Relaxed point defects in BaSrPrSbO6 (F-43m)

Each is one defect in a periodic cell, named by the atoms that it adds and removes. Nearby atoms may have rearranged, and its site needn't be the most stable one. Unless it was free, the lattice is the bulk crystal's, which may come from another functional.

Sb in place of one Sr atom (Ba6O36Pr6Sb7Sr5, charge +1), loosely relaxed in r2SCAN:
60
Lattice="8.5897 4.2949 -4.2949 4.2949 -8.5897 -4.2949 -4.2949 -4.2949 -8.5897" pbc="T T T"
Sb 6.429 -6.446 -14.991
O 8.409 -6.362 -14.989
O 6.326 -4.453 -14.961
O 4.135 -10.646 -14.903
O 6.533 -8.43 -14.908
O 2.15 -10.596 -13.012
O 6.405 -6.397 -13.003
Ba 4.286 -8.606 -12.91
Sr 4.679 -4.302 -12.877
Ba 8.387 -4.298 -12.882
O 1.809 -6.654 -12.67
O 6.327 -2.213 -12.727
O 8.741 -6.203 -10.974
O 4.025 -6.149 -11.03
Pr 2.095 -10.824 -10.782
O 6.403 -4.177 -10.788
Pr 2.136 -2.172 -10.813
O 8.409 -2.191 -10.816
Pr 6.346 -6.499 -10.681
Sb 2.096 -6.446 -10.734
O 4.438 -2.215 -10.704
Sb 6.428 -2.189 -10.733
O 6.389 -0.21 -10.693
O 2.475 -8.468 -10.471
O 0.149 -6.68 -10.5
O 1.809 -4.51 -10.522
O 2.474 -6.71 -8.712
Sr -0.037 -4.069 -8.688
O 6.532 -2.277 -8.749
Sb 3.487 -8.573 -8.606
Ba 4.286 -4.27 -8.574
Ba 12.863 -4.302 -8.58
Ba 8.568 -0.01 -8.582
O 2.499 -10.456 -8.472
O 2.19 -2.1 -8.49
Sr 4.041 -0.143 -8.548
O 6.613 -6.364 -8.384
Sr 8.336 -4.337 -8.446
O 10.684 -2.186 -8.38
O 2.502 -8.707 -6.72
O 6.131 0.236 -6.711
O 2.149 -4.168 -6.588
O 0.172 -2.269 -6.593
O 6.485 -4.395 -6.486
O 4.135 -2.279 -6.533
Sb 2.14 -2.187 -6.498
O 2.32 -0.206 -6.517
Sb 6.395 2.167 -6.462
Pr 2.095 -6.398 -6.356
Sb 6.435 -6.386 -6.403
O 8.733 -2.182 -6.375
Pr 6.431 -2.071 -6.419
O 4.467 -6.291 -6.321
O 8.329 1.861 -6.158
Sr 4.259 -4.196 -4.522
O 2.273 -2.326 -4.51
O 6.133 2.411 -4.531
Ba 4.139 0.005 -4.299
Pr 2.083 -2.108 -2.188
O 2.274 0.215 -1.974
